Relaxed structures: P63/mmc MoS2(0001) on R-3c LaAlO3(10-14)

10 cells of MoS2(0001) on 2 of LaAlO3(10-14), with [1-100] along [1-210]; the film is strained by −2.7% and −4.8% in the plane and +2.4% along its normal. The learned potential PET-MAD placed the film on the substrate, for up to three pairs of terminations. DFT then relaxed up to 6 Å on each side of the interface, with the rest of the substrate held and the rest of the film rigid, and the same atoms of each slab alone.

The interface (28 Al, 28 La, 40 Mo, 84 O and 80 S atoms), relaxed in r2SCAN+rVV10:
260
Lattice="5.3496 0 0 0 15.1165 0 0 0 56" pbc="T T F"
O 1.676 3.75 6.742
O 3.669 7.53 6.744
O 1.676 11.308 6.742
O 3.669 15.088 6.744
O 0.037 1.844 7.715
La 2.666 1.843 7.691
La 2.683 5.625 7.691
O 5.315 5.625 7.713
O 0.037 9.402 7.715
La 2.666 9.402 7.691
La 2.683 13.183 7.691
O 5.315 13.184 7.713
Al 0.211 3.741 7.832
Al 5.137 7.52 7.833
Al 0.211 11.3 7.832
Al 5.137 15.078 7.833
O 3.907 3.704 8.842
O 1.441 7.483 8.847
O 3.907 11.263 8.842
O 1.441 15.041 8.847
O 4.159 0.001 9.343
O 1.188 3.781 9.341
O 4.159 7.56 9.343
O 1.188 11.339 9.341
La 0.007 1.851 10.446
O 2.598 1.855 10.419
Al 2.676 3.744 10.425
O 2.753 5.633 10.42
La 5.341 5.63 10.446
Al 2.672 7.523 10.426
La 0.007 9.409 10.446
O 2.598 9.413 10.419
Al 2.676 11.302 10.425
O 2.753 13.191 10.42
La 5.341 13.188 10.446
Al 2.672 15.082 10.426
O 4.128 3.674 11.639
O 1.222 7.453 11.64
O 4.128 11.232 11.639
O 1.222 15.011 11.64
O 3.88 0.045 11.906
O 1.469 3.824 11.907
O 3.88 7.603 11.906
O 1.469 11.382 11.907
O 0.15 1.861 13.101
La 2.675 1.861 13.101
Al 0 3.75 13.101
La 2.675 5.64 13.101
O 5.199 5.64 13.101
Al 0 7.529 13.101
O 0.15 9.419 13.101
La 2.675 9.419 13.101
Al 0 11.309 13.101
La 2.675 13.198 13.101
O 5.199 13.198 13.101
Al 0 15.088 13.101
O 3.937 3.647 14.36
O 1.413 7.427 14.36
O 3.937 11.206 14.36
O 1.413 14.985 14.36
O 4.087 0.081 14.51
O 1.262 3.861 14.51
O 4.087 7.64 14.51
O 1.262 11.419 14.51
La 0 1.868 15.77
O 2.524 1.868 15.77
Al 2.675 3.758 15.77
La 0 5.647 15.77
O 2.825 5.647 15.77
Al 2.675 7.537 15.77
La 0 9.426 15.77
O 2.524 9.426 15.77
Al 2.675 11.316 15.77
La 0 13.205 15.77
O 2.825 13.205 15.77
Al 2.675 15.095 15.77
O 4.087 3.655 17.03
O 1.262 7.434 17.03
O 4.087 11.213 17.03
O 1.262 14.992 17.03
O 3.937 0.088 17.18
O 1.413 3.868 17.18
O 3.937 7.647 17.18
O 1.413 11.426 17.18
O 0.15 1.875 18.44
La 2.675 1.875 18.44
Al 0 3.765 18.44
La 2.675 5.654 18.44
O 5.199 5.654 18.44
Al 0 7.544 18.44
O 0.15 9.434 18.44
La 2.675 9.434 18.44
Al 0 11.323 18.44
La 2.675 13.213 18.44
O 5.199 13.213 18.44
Al 0 15.102 18.44
O 3.873 3.69 19.634
O 1.476 7.47 19.635
O 3.878 11.251 19.638
O 1.476 15.031 19.637
O 4.136 0.061 19.923
O 1.215 3.839 19.924
O 4.137 7.62 19.92
O 1.215 11.4 19.92
La 0.01 1.888 21.103
Al 2.683 3.774 21.127
O 2.749 5.665 21.142
La 5.346 5.675 21.103
Al 2.673 7.555 21.124
O 2.602 9.444 21.133
La 0.008 9.451 21.105
Al 2.679 11.33 21.126
O 2.751 13.219 21.14
La 5.341 13.223 21.106
Al 2.671 15.107 21.128
O 2.603 1.883 21.151
O 4.186 3.746 22.192
O 1.178 7.528 22.198
O 4.173 11.296 22.206
O 1.174 15.07 22.199
O 3.889 0.022 22.734
O 1.47 3.81 22.734
O 3.897 7.591 22.721
O 1.455 11.364 22.727
Al 5.163 3.78 23.698
Al 0.204 7.56 23.706
Al 5.15 11.333 23.715
Al 0.197 15.111 23.705
O 0.032 1.89 23.805
O 5.327 5.679 23.813
O 0.029 9.45 23.832
O 5.319 13.224 23.828
La 2.676 1.892 23.881
La 2.692 5.68 23.881
La 2.672 9.453 23.883
La 2.675 13.226 23.89
O 3.722 3.774 24.785
O 1.662 7.55 24.787
O 3.693 11.324 24.8
O 1.642 15.109 24.796
S 2.787 9.573 27.343
S 0.124 11.116 27.343
S 0.124 5.024 27.433
S 2.803 6.521 27.406
S 0.109 8.051 27.366
S 2.785 12.66 27.373
S 0.116 14.161 27.408
S 2.812 0.556 27.458
S 0.125 2.04 27.461
S 2.782 3.523 27.484
Mo 4.573 9.59 28.937
Mo 1.898 11.104 28.939
Mo 1.893 5.051 29.044
Mo 4.574 6.564 29.002
Mo 1.893 8.073 28.954
Mo 4.572 12.615 28.963
Mo 1.893 14.132 29.006
Mo 4.576 0.521 29.05
Mo 1.892 2.031 29.076
Mo 4.567 3.542 29.056
S 2.799 9.596 30.533
S 0.127 11.091 30.538
S 2.793 0.494 30.642
S 0.113 5.078 30.631
S 2.795 6.599 30.595
S 0.124 8.104 30.559
S 2.798 12.589 30.562
S 0.12 14.089 30.604
S 0.11 2.028 30.66
S 2.79 3.555 30.66
S 4.571 0.519 33.721
S 1.896 2.031 33.721
S 4.571 3.543 33.721
S 1.896 5.054 33.721
S 4.571 6.566 33.721
S 1.896 8.078 33.721
S 4.571 9.589 33.721
S 1.896 11.101 33.721
S 4.571 12.613 33.721
S 1.896 14.124 33.721
Mo 2.792 0.519 35.313
Mo 0.117 2.031 35.313
Mo 2.792 3.543 35.313
Mo 0.117 5.054 35.313
Mo 2.792 6.566 35.313
Mo 0.117 8.078 35.313
Mo 2.792 9.589 35.313
Mo 0.117 11.101 35.313
Mo 2.792 12.613 35.313
Mo 0.117 14.124 35.313
S 4.57 0.52 36.906
S 1.895 2.032 36.906
S 4.57 3.544 36.906
S 1.895 5.055 36.906
S 4.57 6.567 36.906
S 1.895 8.079 36.906
S 4.57 9.59 36.906
S 1.895 11.102 36.906
S 4.57 12.614 36.906
S 1.895 14.125 36.906
S 2.792 0.524 40.071
S 0.118 2.036 40.071
S 2.792 3.547 40.071
S 0.118 5.059 40.071
S 2.792 6.571 40.071
S 0.118 8.082 40.071
S 2.792 9.594 40.071
S 0.118 11.106 40.071
S 2.792 12.617 40.071
S 0.118 14.129 40.071
Mo 4.571 0.523 41.664
Mo 1.897 2.035 41.664
Mo 4.571 3.547 41.664
Mo 1.897 5.058 41.664
Mo 4.571 6.57 41.664
Mo 1.897 8.082 41.664
Mo 4.571 9.593 41.664
Mo 1.897 11.105 41.664
Mo 4.571 12.617 41.664
Mo 1.897 14.128 41.664
S 2.794 0.523 43.257
S 0.119 2.035 43.257
S 2.794 3.547 43.257
S 0.119 5.058 43.257
S 2.794 6.57 43.257
S 0.119 8.082 43.257
S 2.794 9.593 43.257
S 0.119 11.105 43.257
S 2.794 12.617 43.257
S 0.119 14.128 43.257
S 4.549 0.518 46.295
S 1.874 2.03 46.295
S 4.549 3.542 46.295
S 1.874 5.053 46.295
S 4.549 6.565 46.295
S 1.874 8.077 46.295
S 4.549 9.588 46.295
S 1.874 11.1 46.295
S 4.549 12.612 46.295
S 1.874 14.123 46.295
Mo 2.772 0.517 47.888
Mo 0.097 2.029 47.888
Mo 2.772 3.54 47.888
Mo 0.097 5.052 47.888
Mo 2.772 6.564 47.888
Mo 0.097 8.075 47.888
Mo 2.772 9.587 47.888
Mo 0.097 11.098 47.888
Mo 2.772 12.61 47.888
Mo 0.097 14.122 47.888
S 4.55 0.519 49.483
S 1.876 2.03 49.483
S 4.55 3.542 49.483
S 1.876 5.054 49.483
S 4.55 6.565 49.483
S 1.876 8.077 49.483
S 4.55 9.589 49.483
S 1.876 11.1 49.483
S 4.55 12.612 49.483
S 1.876 14.124 49.483

The strained slab of P63/mmc MoS2(0001) alone (40 Mo and 80 S atoms), relaxed in r2SCAN+rVV10:
120
Lattice="5.3496 0 0 0 15.1165 0 0 0 35.84" pbc="T T F"
S 2.821 0.529 6.927
S 0.147 2.041 6.927
S 2.821 3.553 6.927
S 0.147 5.064 6.927
S 2.821 6.576 6.927
S 0.147 8.087 6.927
S 2.821 9.599 6.927
S 0.147 11.111 6.927
S 2.821 12.622 6.927
S 0.146 14.134 6.927
Mo 4.598 0.528 8.521
Mo 1.923 2.039 8.521
Mo 4.598 3.551 8.521
Mo 1.923 5.063 8.521
Mo 4.598 6.574 8.521
Mo 1.923 8.086 8.521
Mo 4.598 9.598 8.521
Mo 1.923 11.109 8.521
Mo 4.598 12.621 8.521
Mo 1.923 14.133 8.521
S 2.821 0.53 10.114
S 0.146 2.041 10.114
S 2.821 3.553 10.114
S 0.146 5.065 10.114
S 2.821 6.577 10.114
S 0.146 8.088 10.114
S 2.821 9.6 10.114
S 0.146 11.112 10.114
S 2.821 12.623 10.114
S 0.146 14.135 10.114
S 4.575 0.516 13.151
S 1.9 2.028 13.151
S 4.575 3.54 13.151
S 1.9 5.051 13.151
S 4.575 6.563 13.151
S 1.9 8.075 13.151
S 4.575 9.586 13.151
S 1.9 11.098 13.151
S 4.575 12.61 13.151
S 1.9 14.121 13.151
Mo 2.797 0.516 14.743
Mo 0.122 2.028 14.743
Mo 2.797 3.539 14.743
Mo 0.122 5.051 14.743
Mo 2.797 6.563 14.743
Mo 0.122 8.075 14.743
Mo 2.797 9.586 14.743
Mo 0.122 11.098 14.743
Mo 2.797 12.609 14.743
Mo 0.122 14.121 14.743
S 4.575 0.517 16.337
S 1.9 2.029 16.337
S 4.575 3.54 16.337
S 1.9 5.052 16.337
S 4.575 6.564 16.337
S 1.9 8.075 16.337
S 4.575 9.587 16.337
S 1.9 11.099 16.337
S 4.575 12.61 16.337
S 1.9 14.122 16.337
S 2.797 0.521 19.501
S 0.122 2.033 19.501
S 2.797 3.544 19.501
S 0.122 5.056 19.501
S 2.797 6.567 19.501
S 0.122 8.079 19.501
S 2.797 9.591 19.501
S 0.122 11.102 19.501
S 2.797 12.614 19.501
S 0.122 14.126 19.501
Mo 4.576 0.52 21.094
Mo 1.901 2.032 21.094
Mo 4.576 3.543 21.094
Mo 1.901 5.055 21.094
Mo 4.576 6.567 21.094
Mo 1.901 8.078 21.094
Mo 4.576 9.59 21.094
Mo 1.901 11.102 21.094
Mo 4.576 12.613 21.094
Mo 1.901 14.125 21.094
S 2.798 0.52 22.687
S 0.124 2.032 22.687
S 2.798 3.544 22.687
S 0.124 5.055 22.687
S 2.798 6.567 22.687
S 0.124 8.079 22.687
S 2.798 9.59 22.687
S 0.124 11.102 22.687
S 2.798 12.614 22.687
S 0.124 14.125 22.687
S 4.553 0.515 25.725
S 1.879 2.027 25.725
S 4.553 3.539 25.725
S 1.879 5.05 25.725
S 4.553 6.562 25.725
S 1.879 8.074 25.725
S 4.553 9.585 25.725
S 1.879 11.097 25.725
S 4.553 12.608 25.725
S 1.879 14.12 25.725
Mo 2.776 0.514 27.319
Mo 0.101 2.025 27.319
Mo 2.776 3.537 27.319
Mo 0.101 5.049 27.319
Mo 2.776 6.56 27.319
Mo 0.101 8.072 27.319
Mo 2.776 9.584 27.319
Mo 0.101 11.095 27.319
Mo 2.776 12.607 27.319
Mo 0.101 14.118 27.319
S 4.555 0.515 28.913
S 1.88 2.027 28.913
S 4.555 3.539 28.913
S 1.88 5.051 28.913
S 4.555 6.562 28.913
S 1.88 8.074 28.913
S 4.555 9.585 28.913
S 1.88 11.097 28.913
S 4.555 12.609 28.913
S 1.88 14.12 28.913

The interface (28 Al, 28 La, 40 Mo, 84 O and 80 S atoms), relaxed in r2SCAN+rVV10:
260
Lattice="5.3496 0 0 0 15.1165 0 0 0 56" pbc="T T F"
O 4.331 3.742 6.75
O 4.331 11.3 6.75
O 4.316 7.544 6.793
O 4.316 15.102 6.793
O 2.484 1.871 7.658
O 2.603 5.635 7.717
La 5.268 5.641 7.715
O 2.484 9.429 7.658
O 2.603 13.194 7.717
La 5.268 13.2 7.715
La 5.292 1.87 7.751
Al 2.841 3.738 7.84
La 5.292 9.429 7.751
Al 2.841 11.296 7.84
Al 2.821 7.549 7.862
Al 2.821 15.107 7.862
O 1.249 7.492 8.939
O 1.249 15.05 8.939
O 1.307 3.794 9.015
O 1.307 11.352 9.015
O 3.873 0.053 9.333
O 3.935 3.668 9.266
O 3.873 7.611 9.333
O 3.935 11.227 9.266
O 5.26 5.645 10.437
O 5.26 13.204 10.437
O 0.126 1.863 10.475
La 2.646 1.879 10.501
Al 5.344 3.751 10.456
La 2.647 5.626 10.454
Al 0.007 7.535 10.455
O 0.126 9.421 10.475
La 2.646 9.438 10.501
Al 5.344 11.309 10.456
La 2.647 13.185 10.454
Al 0.007 15.094 10.455
O 1.434 7.44 11.697
O 1.434 14.999 11.697
O 4.011 3.67 11.81
O 1.331 3.849 11.8
O 4.011 11.229 11.81
O 1.331 11.407 11.8
O 4.123 0.06 11.918
O 4.123 7.618 11.918
La 0 1.868 13.131
O 2.524 1.868 13.131
Al 2.675 3.758 13.131
La 0 5.647 13.131
O 2.825 5.647 13.131
Al 2.675 7.537 13.131
La 0 9.426 13.131
O 2.524 9.426 13.131
Al 2.675 11.316 13.131
La 0 13.205 13.131
O 2.825 13.205 13.131
Al 2.675 15.095 13.131
O 4.087 3.655 14.391
O 1.262 7.434 14.391
O 4.087 11.213 14.391
O 1.262 14.992 14.391
O 3.937 0.088 14.541
O 1.413 3.868 14.541
O 3.937 7.647 14.541
O 1.413 11.426 14.541
O 0.15 1.875 15.801
La 2.675 1.875 15.801
Al 0 3.765 15.801
La 2.675 5.654 15.801
O 5.199 5.654 15.801
Al 0 7.544 15.801
O 0.15 9.434 15.801
La 2.675 9.434 15.801
Al 0 11.323 15.801
La 2.675 13.213 15.801
O 5.199 13.213 15.801
Al 0 15.102 15.801
O 3.937 3.662 17.06
O 1.413 7.441 17.06
O 3.937 11.22 17.06
O 1.413 14.999 17.06
O 4.087 0.096 17.211
O 1.262 3.875 17.211
O 4.087 7.654 17.211
O 1.262 11.433 17.211
La 0 1.882 18.47
O 2.524 1.882 18.47
Al 2.675 3.772 18.47
La 0 5.662 18.47
O 2.825 5.662 18.47
Al 2.675 7.551 18.47
La 0 9.441 18.47
O 2.524 9.441 18.47
Al 2.675 11.33 18.47
La 0 13.22 18.47
O 2.825 13.22 18.47
Al 2.675 15.109 18.47
O 4.13 3.685 19.686
O 4.131 11.244 19.688
O 4.019 0.086 19.794
O 1.338 7.46 19.817
O 4.018 7.646 19.794
O 1.338 15.014 19.821
O 1.444 3.869 19.917
O 1.443 11.428 19.926
O 0.137 1.89 21.145
La 2.654 1.879 21.104
La 2.652 9.431 21.108
Al 0.01 3.777 21.152
La 2.657 5.68 21.154
O 5.264 5.662 21.165
Al 5.343 7.554 21.154
O 0.135 9.445 21.154
Al 0.005 11.335 21.16
La 2.652 13.242 21.164
O 5.259 13.222 21.183
Al 5.341 15.114 21.157
O 3.924 0.089 22.334
O 3.868 3.704 22.261
O 3.928 7.629 22.333
O 3.861 11.254 22.268
O 1.3 7.499 22.615
O 1.293 15.074 22.625
O 1.252 3.827 22.678
O 1.234 11.383 22.696
Al 2.836 3.767 23.738
Al 2.816 11.321 23.735
Al 2.841 0.016 23.755
Al 2.846 7.565 23.757
O 2.497 1.891 23.939
La 5.332 1.886 23.873
O 2.607 5.669 23.911
La 5.329 5.673 23.934
O 2.486 9.432 23.921
La 5.319 9.443 23.88
O 2.605 13.235 23.877
La 5.304 13.229 23.962
O 4.31 0.008 24.843
O 4.341 3.764 24.777
O 4.327 7.578 24.835
O 4.279 11.321 24.808
S 0.51 2.393 27.346
S 0.505 5.419 27.345
S 0.538 14.486 27.349
S 3.169 0.897 27.366
S 3.149 3.909 27.377
S 3.159 6.918 27.372
S 0.528 8.443 27.35
S 3.187 9.943 27.356
S 0.547 11.465 27.35
S 3.193 12.982 27.352
Mo 4.957 0.879 28.938
Mo 4.942 3.905 28.939
Mo 4.95 6.934 28.939
Mo 4.97 9.956 28.938
Mo 4.975 12.975 28.938
Mo 2.277 2.395 28.972
Mo 2.273 5.418 28.975
Mo 2.292 8.441 28.965
Mo 2.308 11.465 28.954
Mo 2.3 14.488 28.96
S 0.49 2.394 30.543
S 0.485 5.418 30.543
S 0.505 8.443 30.541
S 0.522 11.465 30.537
S 3.206 12.976 30.548
S 0.513 14.487 30.539
S 3.193 0.882 30.556
S 3.181 3.906 30.562
S 3.187 6.931 30.559
S 3.203 9.954 30.55
S 4.985 0.889 33.664
S 2.311 2.401 33.664
S 4.985 3.913 33.664
S 2.311 5.424 33.664
S 4.985 6.936 33.664
S 2.311 8.448 33.664
S 4.985 9.959 33.664
S 2.311 11.471 33.664
S 4.985 12.983 33.664
S 2.311 14.494 33.664
Mo 3.207 0.889 35.257
Mo 0.532 2.401 35.257
Mo 3.207 3.913 35.257
Mo 0.532 5.424 35.257
Mo 3.207 6.936 35.257
Mo 0.532 8.448 35.257
Mo 3.207 9.959 35.257
Mo 0.532 11.471 35.257
Mo 3.207 12.982 35.257
Mo 0.532 14.494 35.257
S 4.985 0.89 36.85
S 2.31 2.402 36.85
S 4.985 3.914 36.85
S 2.31 5.425 36.85
S 4.985 6.937 36.85
S 2.31 8.448 36.85
S 4.985 9.96 36.85
S 2.31 11.472 36.85
S 4.985 12.983 36.85
S 2.31 14.495 36.85
S 3.207 0.894 40.014
S 0.533 2.406 40.014
S 3.207 3.917 40.014
S 0.533 5.429 40.014
S 3.207 6.941 40.014
S 0.533 8.452 40.014
S 3.207 9.964 40.014
S 0.533 11.476 40.014
S 3.207 12.987 40.014
S 0.533 14.499 40.014
Mo 4.986 0.893 41.607
Mo 2.311 2.405 41.607
Mo 4.986 3.916 41.607
Mo 2.311 5.428 41.607
Mo 4.986 6.94 41.607
Mo 2.311 8.451 41.607
Mo 4.986 9.963 41.607
Mo 2.311 11.475 41.607
Mo 4.986 12.986 41.607
Mo 2.311 14.498 41.607
S 3.208 0.893 43.2
S 0.534 2.405 43.2
S 3.208 3.917 43.2
S 0.534 5.428 43.2
S 3.208 6.94 43.2
S 0.534 8.452 43.2
S 3.208 9.963 43.2
S 0.534 11.475 43.2
S 3.208 12.987 43.2
S 0.534 14.498 43.2
S 4.963 0.888 46.238
S 2.289 2.4 46.238
S 4.963 3.912 46.238
S 2.289 5.423 46.238
S 4.963 6.935 46.238
S 2.289 8.447 46.238
S 4.963 9.958 46.238
S 2.289 11.47 46.238
S 4.963 12.982 46.238
S 2.289 14.493 46.238
Mo 3.186 0.887 47.832
Mo 0.512 2.398 47.832
Mo 3.186 3.91 47.832
Mo 0.512 5.422 47.832
Mo 3.186 6.933 47.832
Mo 0.512 8.445 47.832
Mo 3.186 9.957 47.832
Mo 0.512 11.468 47.832
Mo 3.186 12.98 47.832
Mo 0.512 14.492 47.832
S 4.965 0.889 49.427
S 2.29 2.4 49.427
S 4.965 3.912 49.427
S 2.29 5.424 49.427
S 4.965 6.935 49.427
S 2.29 8.447 49.427
S 4.965 9.959 49.427
S 2.29 11.47 49.427
S 4.965 12.982 49.427
S 2.29 14.493 49.427

The interface (28 Al, 28 La, 40 Mo, 84 O and 80 S atoms), relaxed in r2SCAN+rVV10:
260
Lattice="5.3496 0 0 0 15.1165 0 0 0 56" pbc="T T F"
O 3.652 3.746 6.729
O 1.693 7.523 6.726
O 3.652 11.305 6.729
O 1.693 15.081 6.726
O 0.055 1.879 7.689
La 2.665 1.887 7.693
La 2.684 5.663 7.693
O 5.296 5.656 7.691
O 0.055 9.438 7.689
La 2.665 9.445 7.693
La 2.684 13.222 7.693
O 5.296 13.215 7.691
Al 5.129 3.759 7.813
Al 0.22 7.539 7.813
Al 5.129 11.318 7.813
Al 0.22 15.097 7.813
O 3.93 0.034 8.871
O 1.417 3.813 8.876
O 3.93 7.592 8.871
O 1.417 11.371 8.876
O 4.14 3.696 9.303
O 1.208 7.476 9.302
O 4.14 11.254 9.303
O 1.208 15.035 9.302
La 0.002 1.863 10.441
O 2.571 1.865 10.419
Al 2.689 3.753 10.425
O 2.78 5.645 10.418
La 5.347 5.641 10.442
Al 2.66 7.532 10.424
La 0.002 9.421 10.441
O 2.571 9.423 10.419
Al 2.689 11.311 10.425
O 2.78 13.204 10.418
La 5.347 13.2 10.442
Al 2.66 15.09 10.424
O 4.055 0.058 11.715
O 1.296 3.838 11.717
O 4.055 7.617 11.715
O 1.296 11.396 11.717
O 3.959 3.661 11.825
O 1.392 7.439 11.826
O 3.959 11.219 11.825
O 1.392 14.997 11.826
O 0.15 1.861 13.1
La 2.675 1.861 13.1
Al 0 3.75 13.1
La 2.675 5.64 13.1
O 5.199 5.64 13.1
Al 0 7.529 13.1
O 0.15 9.419 13.1
La 2.675 9.419 13.1
Al 0 11.309 13.1
La 2.675 13.198 13.1
O 5.199 13.198 13.1
Al 0 15.088 13.1
O 3.937 3.647 14.36
O 1.413 7.427 14.36
O 3.937 11.206 14.36
O 1.413 14.985 14.36
O 4.087 0.081 14.51
O 1.262 3.861 14.51
O 4.087 7.64 14.51
O 1.262 11.419 14.51
La 0 1.868 15.77
O 2.524 1.868 15.77
Al 2.675 3.758 15.77
La 0 5.647 15.77
O 2.825 5.647 15.77
Al 2.675 7.537 15.77
La 0 9.426 15.77
O 2.524 9.426 15.77
Al 2.675 11.316 15.77
La 0 13.205 15.77
O 2.825 13.205 15.77
Al 2.675 15.095 15.77
O 4.087 3.655 17.029
O 1.262 7.434 17.029
O 4.087 11.213 17.029
O 1.262 14.992 17.029
O 3.937 0.088 17.18
O 1.413 3.868 17.18
O 3.937 7.647 17.18
O 1.413 11.426 17.18
O 0.15 1.875 18.439
La 2.675 1.875 18.439
Al 0 3.765 18.439
La 2.675 5.654 18.439
O 5.199 5.654 18.439
Al 0 7.544 18.439
O 0.15 9.434 18.439
La 2.675 9.434 18.439
Al 0 11.323 18.439
La 2.675 13.213 18.439
O 5.199 13.213 18.439
Al 0 15.102 18.439
O 3.953 0.079 19.714
O 1.396 3.853 19.717
O 3.958 7.632 19.718
O 1.395 11.414 19.715
O 4.061 3.679 19.846
O 1.292 7.456 19.842
O 4.06 11.238 19.839
O 1.29 15.019 19.846
La 0.005 1.869 21.106
Al 2.652 3.764 21.128
O 2.772 5.65 21.143
La 5.346 5.653 21.108
Al 2.699 7.541 21.126
La 0.006 9.428 21.106
O 2.58 9.426 21.132
Al 2.656 11.317 21.123
La 0 13.2 21.105
O 2.771 13.205 21.137
Al 2.701 15.096 21.126
O 2.583 1.869 21.152
O 4.167 0.019 22.232
O 1.191 3.812 22.239
O 4.157 7.591 22.243
O 1.199 11.358 22.237
O 3.909 3.717 22.709
O 1.435 7.494 22.699
O 3.922 11.268 22.688
O 1.446 15.046 22.704
Al 0.203 3.758 23.724
Al 5.144 7.539 23.732
Al 0.216 11.311 23.726
Al 5.154 15.088 23.72
O 0.043 1.858 23.828
O 5.308 5.645 23.845
O 5.317 13.188 23.84
La 2.671 1.856 23.878
La 2.677 5.641 23.887
O 0.042 9.421 23.853
La 2.675 9.417 23.879
La 2.695 13.187 23.877
O 1.653 3.765 24.814
O 3.682 7.552 24.814
O 1.685 11.322 24.801
O 3.702 15.096 24.802
S 0.122 4.901 27.448
S 2.788 6.394 27.415
S 0.126 7.934 27.374
S 2.792 9.472 27.361
S 0.109 11.002 27.375
S 2.802 12.537 27.406
S 0.126 14.043 27.437
S 2.786 0.436 27.494
S 0.128 1.917 27.486
S 2.818 3.4 27.497
Mo 4.573 6.445 29.002
Mo 1.901 7.955 28.97
Mo 4.575 9.47 28.956
Mo 1.896 10.987 28.96
Mo 4.576 12.498 29.002
Mo 1.897 14.011 29.045
Mo 4.57 0.403 29.068
Mo 1.896 1.915 29.101
Mo 4.579 3.424 29.087
Mo 1.897 4.93 29.051
S 0.12 4.971 30.645
S 2.799 6.477 30.602
S 0.129 7.978 30.568
S 2.801 9.474 30.552
S 0.128 10.964 30.567
S 2.798 12.463 30.595
S 0.119 13.978 30.634
S 2.794 0.381 30.672
S 0.113 1.906 30.685
S 2.796 3.443 30.68
S 4.574 0.402 33.748
S 1.899 1.913 33.748
S 4.574 3.425 33.748
S 1.899 4.937 33.748
S 4.574 6.449 33.748
S 1.899 7.96 33.748
S 4.574 9.472 33.748
S 1.899 10.983 33.748
S 4.574 12.495 33.748
S 1.899 14.007 33.748
Mo 2.795 0.402 35.341
Mo 0.121 1.913 35.341
Mo 2.795 3.425 35.341
Mo 0.121 4.937 35.341
Mo 2.795 6.448 35.341
Mo 0.121 7.96 35.341
Mo 2.795 9.472 35.341
Mo 0.121 10.983 35.341
Mo 2.795 12.495 35.341
Mo 0.121 14.007 35.341
S 4.574 0.403 36.934
S 1.899 1.914 36.934
S 4.574 3.426 36.934
S 1.899 4.938 36.934
S 4.574 6.449 36.934
S 1.899 7.961 36.934
S 4.574 9.473 36.934
S 1.899 10.984 36.934
S 4.574 12.496 36.934
S 1.899 14.008 36.934
S 2.796 0.406 40.099
S 0.121 1.918 40.099
S 2.796 3.43 40.099
S 0.121 4.941 40.099
S 2.796 6.453 40.099
S 0.121 7.965 40.099
S 2.796 9.476 40.099
S 0.121 10.988 40.099
S 2.796 12.5 40.099
S 0.121 14.011 40.099
Mo 4.575 0.406 41.692
Mo 1.9 1.917 41.692
Mo 4.575 3.429 41.692
Mo 1.9 4.941 41.692
Mo 4.575 6.452 41.692
Mo 1.9 7.964 41.692
Mo 4.575 9.476 41.692
Mo 1.9 10.987 41.692
Mo 4.575 12.499 41.692
Mo 1.9 14.011 41.692
S 2.797 0.406 43.285
S 0.122 1.917 43.285
S 2.797 3.429 43.285
S 0.122 4.941 43.285
S 2.797 6.452 43.285
S 0.122 7.964 43.285
S 2.797 9.476 43.285
S 0.122 10.987 43.285
S 2.797 12.499 43.285
S 0.122 14.011 43.285
S 4.552 0.401 46.323
S 1.877 1.913 46.323
S 4.552 3.424 46.323
S 1.877 4.936 46.323
S 4.552 6.447 46.323
S 1.877 7.959 46.323
S 4.552 9.471 46.323
S 1.877 10.982 46.323
S 4.552 12.494 46.323
S 1.877 14.006 46.323
Mo 2.775 0.399 47.916
Mo 0.1 1.911 47.916
Mo 2.775 3.422 47.916
Mo 0.1 4.934 47.916
Mo 2.775 6.446 47.916
Mo 0.1 7.957 47.916
Mo 2.775 9.469 47.916
Mo 0.1 10.981 47.916
Mo 2.775 12.492 47.916
Mo 0.1 14.004 47.916
S 4.554 0.401 49.511
S 1.879 1.913 49.511
S 4.554 3.424 49.511
S 1.879 4.936 49.511
S 4.554 6.448 49.511
S 1.879 7.959 49.511
S 4.554 9.471 49.511
S 1.879 10.983 49.511
S 4.554 12.494 49.511
S 1.879 14.006 49.511
